Relaxed point defects in Zr5Ge4 (Cmce)

Each is one defect in a periodic cell, named by the atoms that it adds and removes. Nearby atoms may have rearranged, and its site needn't be the most stable one. Unless it was free, the lattice is the bulk crystal's, which may come from another functional.

One interstitial O atom (Ge24OZr30), relaxed in r2SCAN with the lattice free:
55
Lattice="-6.6175 -2.9549 -7.2633 0.613 -7.0529 -14.5342 1.2152 -14.0538 -7.2927" pbc="T T T"
Zr -5.09 -20.523 -25.458
Zr -3.609 -18.075 -24.17
Ge -2.525 -16.868 -22.06
Ge -5.528 -14.382 -20.862
Zr -3.727 -12.103 -20.627
Zr -3.063 -19.137 -20.535
Zr -0.277 -16.578 -20.528
Zr -3.405 -15.646 -19.48
Ge -5.251 -17.91 -19.152
Ge -5.814 -10.862 -19.138
Ge -1.363 -17.737 -18.394
Ge -1.935 -10.614 -18.23
Ge -2.83 -13.305 -18.029
Ge 1.004 -13.16 -17.234
Zr -3.585 -18.043 -16.903
Zr -0.808 -15.429 -16.895
Zr -4.195 -11.025 -16.885
Zr -1.384 -8.32 -16.857
Zr -3.904 -14.443 -15.874
Zr -1.099 -11.891 -15.775
Zr -4.476 -7.512 -15.82
Ge 1.306 -16.704 -15.502
Ge 0.718 -9.642 -15.492
Ge -2.641 -16.613 -14.826
Ge -3.128 -9.814 -14.759
Zr 1.199 -14.065 -14.555
Ge -1.674 -14.203 -14.32
Ge -2.267 -7.17 -14.308
Ge -5.495 -14.361 -13.6
Ge -5.927 -7.345 -13.52
Zr -0.367 -16.658 -13.309
Zr -3.697 -12.11 -13.267
Zr -0.919 -9.477 -13.262
Zr -3.381 -15.621 -12.189
Zr -0.616 -12.993 -12.208
Zr -1.213 -5.973 -12.192
Zr -3.928 -8.645 -12.14
Ge -5.839 -10.845 -11.877
Ge -1.976 -10.711 -11.14
Zr 0.9 -10.524 -10.932
Ge -2.836 -13.3 -10.699
Ge -3.435 -6.287 -10.68
Ge 1.041 -13.126 -9.984
Ge 0.406 -6.126 -9.946
Zr -1.405 -8.393 -9.694
Zr -1.114 -11.876 -8.573
Zr -4.506 -7.49 -8.56
Zr -1.757 -4.936 -8.493
Ge 0.689 -9.628 -8.249
Zr 1.202 -14.013 -7.303
Zr 0.605 -7.015 -7.278
Ge -2.227 -7.424 -7.115
O -2.301 -4.643 -6.474
Zr -1.261 -5.871 -5.051
Zr 0.293 -3.499 -3.647
